Relaxed structures: RbIr2As2

In RbIr2As2, a fraction x of the Ir atoms was replaced by Fe. Every composition used one cell of 10 atoms with 4 of these sites, and the atoms and the lattice relaxed.

RbIr2As2 (I4/mmm), relaxed in optB88-vdW (VASP):
{"group": "I4/mmm", "cell": {"a": 4.067, "c": 13.833}, "sites": [["As", "4e", 0, 0, 0.3524], ["Ir", "4d", 0, 0.5, 0.25], ["Rb", "2a", 0, 0, 0]]}

RbIr2As2 (I4/mmm), relaxed in HSE06 (our DFT code):
{"group": "I4/mmm", "cell": {"a": 4.014, "c": 14.086}, "sites": [["As", "4e", 0, 0, 0.3475], ["Ir", "4d", 0, 0.5, 0.25], ["Rb", "2a", 0, 0, 0]]}

RbIr2As2 (I4/mmm), relaxed in HSEsol (our DFT code):
{"group": "I4/mmm", "cell": {"a": 3.982, "c": 13.826}, "sites": [["As", "4e", 0, 0, 0.3492], ["Ir", "4d", 0, 0.5, 0.25], ["Rb", "2a", 0, 0, 0]]}

RbIr2As2 (started in I4/mmm), relaxed in LDA (SIESTA):
{"group": "Fmmm", "cell": {"a": 5.653, "b": 5.655, "c": 13.111}, "sites": [["As", "8i", 0, 0, 0.3575], ["Ir", "8f", 0.25, 0.25, 0.25], ["Rb", "4a", 0, 0, 0]]}

Rb2FeIr3As4 (C222), relaxed in PBEsol (our DFT code):
{"group": "C222", "cell": {"a": 5.61, "b": 13.786, "c": 5.61}, "sites": [["As", "8l", 0.2389, 0.402, 0.2385], ["Fe", "2b", 0, 0.5, 0], ["Ir", "2a", 0, 0, 0], ["Ir", "2c", 0, 0.5, 0.5], ["Ir", "2d", 0, 0, 0.5], ["Rb", "4k", 0.25, 0.25, 0.7421]]}

RbFeIrAs2 (I-4m2), spin-polarized, relaxed in r2SCAN (our DFT code):
{"group": "I-4m2", "cell": {"a": 3.871, "c": 14.661}, "sites": [["As", "4e", 0, 0, 0.3489], ["Fe", "2d", 0, 0.5, 0.75], ["Ir", "2c", 0, 0.5, 0.25], ["Rb", "2a", 0, 0, 0]]}

RbFeIrAs2 (I-4m2), spin-polarized, relaxed in PBEsol (our DFT code) (doubtful):
{"group": "I-4m2", "cell": {"a": 3.886, "c": 14.017}, "sites": [["As", "4e", 0, 0, 0.3476], ["Fe", "2d", 0, 0.5, 0.75], ["Ir", "2c", 0, 0.5, 0.25], ["Rb", "2a", 0, 0, 0]]}

RbFeIrAs2 (I-4m2), spin-polarized, relaxed in optB88-vdW (VASP) (doubtful):
{"group": "I-4m2", "cell": {"a": 3.953, "c": 14.073}, "sites": [["As", "4e", 0, 0, 0.3482], ["Fe", "2d", 0, 0.5, 0.75], ["Ir", "2c", 0, 0.5, 0.25], ["Rb", "2a", 0, 0, 0]]}

RbFeIrAs2 (I-4m2), spin-polarized, relaxed in HSE06 (our DFT code) (doubtful):
{"group": "I-4m2", "cell": {"a": 3.869, "c": 14.966}, "sites": [["As", "4e", 0, 0, 0.3524], ["Fe", "2d", 0, 0.5, 0.75], ["Ir", "2c", 0, 0.5, 0.25], ["Rb", "2a", 0, 0, 0]]}

RbFeIrAs2 (I-4m2), spin-polarized, relaxed in HSEsol (our DFT code) (doubtful):
{"group": "I-4m2", "cell": {"a": 3.717, "c": 15.409}, "sites": [["As", "4e", 0, 0, 0.3546], ["Fe", "2c", 0, 0.5, 0.25], ["Ir", "2d", 0, 0.5, 0.75], ["Rb", "2a", 0, 0, 0]]}

RbFeIrAs2 (started in I-4m2), spin-polarized, relaxed in LDA (SIESTA) (doubtful):
{"group": "F222", "cell": {"a": 5.453, "b": 5.455, "c": 13.527}, "sites": [["As", "8g", 0, 0, 0.3528], ["Fe", "4c", 0.25, 0.25, 0.25], ["Ir", "4d", 0.25, 0.25, 0.75], ["Rb", "4a", 0, 0, 0]]}

Rb2Fe3IrAs4 (C222), spin-polarized, relaxed in PBEsol (our DFT code) (doubtful):
{"group": "C222", "cell": {"a": 5.38, "b": 14.191, "c": 5.383}, "sites": [["As", "8l", 0.2395, 0.4036, 0.2617], ["Fe", "2b", 0, 0.5, 0], ["Fe", "2c", 0, 0.5, 0.5], ["Fe", "2d", 0, 0, 0.5], ["Ir", "2a", 0, 0, 0], ["Rb", "4k", 0.25, 0.25, 0.7577]]}

RbFe2As2 (I4/mmm), spin-polarized, relaxed in r2SCAN (our DFT code):
{"group": "I4/mmm", "cell": {"a": 3.637, "c": 15.459}, "sites": [["As", "4e", 0, 0, 0.3494], ["Fe", "4d", 0, 0.5, 0.25], ["Rb", "2a", 0, 0, 0]]}

RbFe2As2 (started in I4/mmm), spin-polarized, relaxed in LDA (SIESTA) (doubtful: it relaxed to a cell whose proportions differ from the given one's by over 8%):
{"group": "Fmmm", "cell": {"a": 5.15, "b": 5.155, "c": 14.242}, "sites": [["As", "8i", 0, 0, 0.3491], ["Fe", "8f", 0.25, 0.25, 0.25], ["Rb", "4a", 0, 0, 0]]}
